Relaxed structures from a DFT study of one Nb atom on free-standing monolayer 1H-TaS2 with two S vacancies, one in each face and as close as they can be

They can include metastable forms and reference structures, such as a clean host or a free molecule. Learned potentials proposed many of the starting structures, and made any amorphous part.

A slab (NbS30Ta16, net moment 2 μB), relaxed in rev-vdW-DF2:
47
Lattice="13.3021 0 0 -6.6511 11.52 0 0 0 17" pbc="T T F"
S 6.644 0.004 6.693
S 10.026 0.029 6.676
S 11.636 2.825 6.681
S 1.643 2.878 6.685
S 4.969 2.88 6.734
S 8.321 2.87 6.69
S -3.33 5.767 6.689
S -0.015 5.773 6.736
S 3.34 5.751 6.733
S 6.636 5.775 6.725
S 1.644 8.639 6.743
S -5.015 8.704 6.73
S -1.688 8.653 6.732
S 4.977 8.651 6.686
S -3.402 11.512 6.726
Ta 1.534 0.911 8.19
Ta 11.72 0.914 8.194
Ta 6.629 9.733 8.185
Ta 5.015 0.951 8.263
Ta 8.303 0.96 8.261
Ta -0.02 3.79 8.254
Ta 3.283 3.824 8.288
Ta 6.704 3.82 8.275
Ta 9.956 3.856 8.26
Ta -1.699 6.724 8.288
Ta 1.671 6.703 8.297
Ta 8.327 6.682 8.26
Ta 4.983 6.757 8.288
Ta -3.331 9.609 8.312
Ta -0.028 9.632 8.288
Ta 3.359 9.646 8.253
S 10.072 0.028 9.799
S 1.578 2.771 9.836
S 11.657 2.787 9.793
S 4.977 2.877 9.822
S 8.339 2.861 9.844
S -0.02 5.741 9.829
S 6.644 5.771 9.83
S 1.671 8.659 9.822
S 5.041 8.766 9.833
S 6.664 0.025 9.853
S 3.287 0.073 9.901
S 9.961 5.74 9.854
S 3.342 5.75 9.862
S 8.234 8.632 9.891
S -1.693 8.655 9.869
Nb -5.617 10.916 10.324

A slab (NbS30Ta16, net moment 2 μB), relaxed in rev-vdW-DF2:
47
Lattice="13.3021 0 0 -6.6511 11.52 0 0 0 17" pbc="T T F"
S -1.584 3.093 6.77
S 3.174 11.35 6.765
S 8.26 2.917 6.927
S -3.324 5.774 6.981
S -4.979 8.65 7.013
S -1.607 8.607 7.035
S -3.338 11.511 7.022
S -0.018 11.513 6.977
S 1.669 2.764 7.076
S 4.948 2.895 7.088
S 3.381 5.732 7.12
S 0.064 5.758 7.084
S 6.62 5.789 7.092
S 1.695 8.588 7.077
S 5.09 8.691 7.066
Ta 11.294 1.156 8.03
Ta 8.303 1.014 8.483
Ta 9.933 3.819 8.491
Ta 1.68 0.831 8.61
Ta 5.054 0.927 8.595
Ta 0.034 3.775 8.582
Ta 6.693 3.813 8.61
Ta -1.677 6.691 8.597
Ta 8.379 6.683 8.596
Ta -3.301 9.585 8.571
Ta 0.018 9.627 8.593
Ta 3.399 9.601 8.574
Ta 6.774 9.644 8.593
Ta 3.297 3.812 8.669
Ta 1.71 6.698 8.672
Ta 5 6.77 8.669
S 6.73 0.021 10.145
S 10.057 0.05 10.053
Nb 12.521 0.413 10.105
S 11.644 2.764 10.06
S 8.351 2.858 10.125
S 9.999 5.68 10.15
S -1.614 8.614 10.148
S -4.967 8.659 10.149
S 1.575 2.694 10.231
S 4.991 2.856 10.166
S 0.007 5.701 10.168
S 3.372 5.738 10.233
S 6.675 5.773 10.163
S 1.718 8.669 10.166
S 5.111 8.834 10.235
S -3.33 11.492 10.153

A slab (NbS30Ta16, net moment 2 μB), relaxed in rev-vdW-DF2:
47
Lattice="13.3021 0 0 -6.6511 11.52 0 0 0 17" pbc="T T F"
S -4.76 8.622 6.784
S 4.769 8.58 6.761
S 6.669 5.695 6.928
S 10.072 0.06 7.04
S -1.651 2.913 7
S 1.646 2.854 7.031
S 3.307 5.738 6.978
S -3.313 5.771 6.997
S -0.013 5.831 7.035
S 3.224 0.063 7.089
S 6.669 0.071 7.133
S 4.978 2.839 7.094
S 8.32 2.843 7.095
S -1.632 8.711 7.089
S 1.635 8.69 7.073
Ta 6.64 9.205 8.035
Ta 5.034 6.675 8.476
Ta 8.271 6.708 8.504
Ta 1.557 1.031 8.64
Ta 11.725 1.067 8.554
Ta 0.022 3.882 8.572
Ta 3.319 3.903 8.6
Ta 6.649 3.894 8.613
Ta 9.968 3.907 8.595
Ta -1.696 6.74 8.607
Ta 1.693 6.711 8.592
Ta -3.359 9.662 8.597
Ta 3.361 9.665 8.56
Ta 4.952 0.949 8.676
Ta 8.4 0.942 8.67
Ta 0.014 9.65 8.674
S 5.052 8.662 10.042
S -1.629 2.899 10.131
S 3.381 5.815 10.141
S 6.652 5.804 10.134
S 8.191 8.732 10.07
Nb 6.516 10.649 10.104
S 3.149 0.026 10.239
S 6.678 0.058 10.228
S 1.634 2.887 10.171
S 4.97 2.898 10.169
S 8.337 2.898 10.167
S -0.004 5.819 10.154
S 9.924 5.826 10.152
S -1.704 8.688 10.182
S 1.727 8.673 10.162
S 3.603 11.518 10.239

A slab (NbS30Ta16, net moment 2 μB), relaxed in rev-vdW-DF2:
47
Lattice="13.3021 0 0 -6.6511 11.52 0 0 0 17" pbc="T T F"
S -1.474 3.115 6.749
S 3.128 11.364 6.675
S 8.33 2.929 6.938
S -4.748 8.594 6.864
S 5.072 8.579 6.931
S -3.211 5.721 6.987
S 0.165 5.777 7.032
S -1.493 8.623 6.99
S 1.746 8.577 7.014
S -0.091 11.513 7.04
S 1.869 2.81 7.112
S 5.033 2.885 7.125
S 3.493 5.727 7.132
S 6.728 5.747 7.078
S 0.064 0.049 7.465
Ta 11.267 1.136 7.922
Ta 6.803 9.363 8.385
Ta 8.325 1.023 8.473
Ta 0.14 3.849 8.542
Ta 10.056 3.772 8.489
Ta 3.422 9.589 8.484
Ta 6.782 3.817 8.635
Ta -1.571 6.692 8.56
Ta 1.809 6.707 8.636
Ta 8.482 6.711 8.558
Ta -3.175 9.288 8.582
Ta 0.135 9.589 8.597
Ta 3.434 3.838 8.731
Ta 5.147 6.783 8.659
Ta 1.751 1.071 8.788
Ta 5.269 1.112 8.784
S -3.159 11.382 9.792
S 10.067 0.042 9.945
S -1.465 2.623 9.943
Nb 5.845 11.454 9.922
S 8.471 2.857 10.121
S -3.187 5.655 10.101
S 0.097 5.718 10.139
S -4.876 8.587 10.142
S 1.835 8.673 10.136
S 3.481 5.812 10.23
S 6.803 5.773 10.163
S -1.488 8.573 10.181
S 5.183 8.916 10.198
S 0.207 11.506 10.212
S 1.671 2.892 10.274
S 5.138 2.954 10.325

A slab (NbS30Ta16, net moment 2 μB), relaxed in rev-vdW-DF2:
47
Lattice="13.3021 0 0 -6.6511 11.52 0 0 0 17" pbc="T T F"
S 4.778 8.473 6.581
S -1.394 2.554 6.838
S -3.196 5.554 6.761
S 6.675 5.642 6.754
S 8.38 2.723 6.883
S 0.047 5.609 6.944
S 3.318 5.614 6.91
S 1.591 8.525 6.934
S -1.672 8.564 6.94
S -0.032 11.438 6.934
S 3.302 11.408 6.901
S 5.047 2.764 6.976
Nb 0.525 0.748 7.094
S 1.788 2.814 7.138
S -3.528 11.487 7.114
S -4.992 8.655 7.527
Ta 6.218 9.695 7.95
Ta 8.441 6.355 8.269
Ta 5.039 6.615 8.329
Ta 10.058 3.679 8.405
Ta 6.762 3.764 8.433
Ta 3.244 9.514 8.446
Ta 8.321 0.825 8.495
Ta -1.636 6.589 8.454
Ta 1.691 6.6 8.502
Ta -0.009 9.561 8.524
Ta 11.481 0.832 8.593
Ta 5.016 0.88 8.569
Ta 0.02 3.759 8.577
Ta 3.485 3.806 8.609
Ta -3.056 9.599 8.631
Ta 2.143 1.205 9.149
S -6.478 11.392 9.548
S 5.115 8.598 9.801
S 6.747 5.796 9.923
S 8.404 2.804 9.993
S 9.995 5.613 9.974
S 1.67 8.531 10.044
S 5.181 2.836 10.103
S 11.659 2.759 10.085
S 0.005 5.7 10.071
S 3.47 5.794 10.051
S -1.602 8.432 10.13
S 3.268 11.346 10.135
S 0.05 11.441 10.101
S 1.721 3.124 10.387
S -3.099 11.277 10.419
